Relaxed surfaces of SrZnO2 (Pnma)

Miller indices refer to the conventional cell with roughly a = 5.8 Å, b = 3.4 Å, c = 11.4 Å. A slab's termination, or an adsorbate's site, needn't be the most stable one. Unless it was free, the lattice is the bulk crystal's, which may come from another functional.

A (001) slab (8 O, 4 Sr and 4 Zn atoms), relaxed in r2SCAN with the first 6 atoms held:
16
Lattice="3.3367 0 0 0 5.8179 0 0 0 25.7909" pbc="T T F"
Zn 2.503 1.202 11.409
Sr 0.834 4.028 11.411
O 0.834 1.524 12.425
O 2.503 4.294 13.365
Sr 2.503 1.789 14.38
Zn 0.834 4.616 14.382
O 0.834 4.539 7.886
Zn 2.503 4.043 8.59
Sr 0.834 0.955 8.836
O 2.503 2.526 9.874
O 2.503 5.508 10.223
O 0.834 0.31 15.568
O 0.834 3.291 15.917
Sr 2.503 4.862 16.954
Zn 0.834 1.775 17.201
O 2.503 1.279 17.905

A (001) slab with F added as an adsorbate (1 F, 16 O, 8 Sr and 8 Zn atoms, net moment 1 μB), relaxed in r2SCAN with the first 22 atoms held:
33
Lattice="-6.6734 0 0 -3.3367 -5.8179 0 0 0 25.7909" pbc="T T F"
O -5.839 -1.279 6.636
O -2.503 -1.279 6.636
Zn -7.508 -1.775 7.34
Zn -4.171 -1.775 7.34
Sr -9.176 -4.862 7.586
Sr -5.839 -4.862 7.586
O -7.508 -3.291 8.624
O -4.171 -3.291 8.624
O -4.171 -0.31 8.973
O -0.834 -0.31 8.973
Zn -7.508 -4.616 10.159
Zn -4.171 -4.616 10.159
Sr -5.839 -1.789 10.161
Sr -2.503 -1.789 10.161
O -5.839 -4.294 11.175
O -2.503 -4.294 11.175
O -7.508 -1.524 12.115
O -4.171 -1.524 12.115
Sr -7.508 -4.028 13.13
Sr -4.171 -4.028 13.13
Zn -5.839 -1.202 13.132
Zn -2.503 -1.202 13.132
O -9.176 -5.522 14.293
O -5.839 -5.519 14.352
O -2.504 -2.592 14.514
O -5.84 -2.54 14.655
Sr -4.166 -0.956 15.773
Sr -0.839 -0.953 15.775
Zn -5.84 -4.039 15.893
Zn -2.503 -3.754 16.093
O -7.509 -4.404 16.561
O -4.171 -4.403 16.562
F -2.502 -1.824 17.2

A (001) slab with F added as an adsorbate (1 F, 16 O, 8 Sr and 8 Zn atoms, net moment 1 μB), relaxed in HSE06+D4 with the first 22 atoms held:
33
Lattice="-6.6734 0 0 -3.3367 -5.8179 0 0 0 25.7909" pbc="T T F"
O -5.839 -1.279 6.636
O -2.503 -1.279 6.636
Zn -7.508 -1.775 7.34
Zn -4.171 -1.775 7.34
Sr -9.176 -4.862 7.586
Sr -5.839 -4.862 7.586
O -7.508 -3.291 8.624
O -4.171 -3.291 8.624
O -4.171 -0.31 8.973
O -0.834 -0.31 8.973
Zn -7.508 -4.616 10.159
Zn -4.171 -4.616 10.159
Sr -5.839 -1.789 10.161
Sr -2.503 -1.789 10.161
O -5.839 -4.294 11.175
O -2.503 -4.294 11.175
O -7.508 -1.524 12.115
O -4.171 -1.524 12.115
Sr -7.508 -4.028 13.13
Sr -4.171 -4.028 13.13
Zn -5.839 -1.202 13.132
Zn -2.503 -1.202 13.132
O -9.145 -5.517 14.33
O -5.862 -5.518 14.365
O -2.523 -2.619 14.509
O -5.841 -2.569 14.669
Sr -4.169 -1.031 15.701
Sr -0.853 -1.014 15.783
Zn -5.733 -4.096 15.86
Zn -2.642 -3.81 16.058
O -7.522 -4.405 16.516
O -4.179 -4.613 16.706
F -2.556 -1.9 17.181

A (001) slab (16 O, 8 Sr and 8 Zn atoms), relaxed in HSE06+D4 with the first 22 atoms held:
32
Lattice="-6.6734 0 0 -3.3367 -5.8179 0 0 0 25.7909" pbc="T T F"
O -5.839 -1.279 6.636
O -2.503 -1.279 6.636
Zn -7.508 -1.775 7.34
Zn -4.171 -1.775 7.34
Sr -9.176 -4.862 7.586
Sr -5.839 -4.862 7.586
O -7.508 -3.291 8.624
O -4.171 -3.291 8.624
O -4.171 -0.31 8.973
O -0.834 -0.31 8.973
Zn -7.508 -4.616 10.159
Zn -4.171 -4.616 10.159
Sr -5.839 -1.789 10.161
Sr -2.503 -1.789 10.161
O -5.839 -4.294 11.175
O -2.503 -4.294 11.175
O -7.508 -1.524 12.115
O -4.171 -1.524 12.115
Sr -7.508 -4.028 13.13
Sr -4.171 -4.028 13.13
Zn -5.839 -1.202 13.132
Zn -2.503 -1.202 13.132
O -9.176 -5.493 14.29
O -5.839 -5.493 14.29
O -5.839 -2.505 14.676
O -2.503 -2.505 14.676
Sr -4.171 -0.927 15.675
Sr -0.834 -0.927 15.675
Zn -5.839 -4.03 15.945
Zn -2.503 -4.03 15.945
O -7.508 -4.55 16.63
O -4.171 -4.55 16.63
